Relaxed crystal structures

Mo2SeS3 (P21/m), relaxed in r2SCAN+rVV10:
{"group": "P2_1/m", "cell": {"a": 5.548, "b": 3.205, "c": 12.662, "beta": 89.59}, "sites": [["Mo", "2e", 0.0764, 0.75, 0.2438], ["Mo", "2e", 0.5821, 0.25, 0.2441], ["Se", "2e", 0.4097, 0.75, 0.3785], ["S", "2e", 0.911, 0.25, 0.3659], ["S", "2e", 0.4144, 0.75, 0.1235], ["S", "2e", 0.9148, 0.25, 0.1211]]}

Ag4TeS5 (P-1), relaxed in r2SCAN+rVV10:
{"group": "P-1", "cell": {"a": 7.214, "b": 6.689, "c": 11.163, "alpha": 91.8, "beta": 89.74, "gamma": 126.57}, "sites": [["Ag", "2i", 0.9769, 0.9807, 0.2713], ["Ag", "2i", 0.6956, 0.1831, 0.235], ["Ag", "2i", 0.1126, 0.4883, 0.1001], ["Ag", "2i", 0.5703, 0.6242, 0.123], ["Te", "2i", 0.324, 0.614, 0.4314], ["S", "2i", 0.3902, 0.3678, 0.3025], ["S", "2i", 0.1004, 0.663, 0.2961], ["S", "2i", 0.7129, 0.9955, 0.4151], ["S", "2i", 0.9692, 0.8505, 0.0474], ["S", "2i", 0.5556, 0.1748, 0.0369]]}
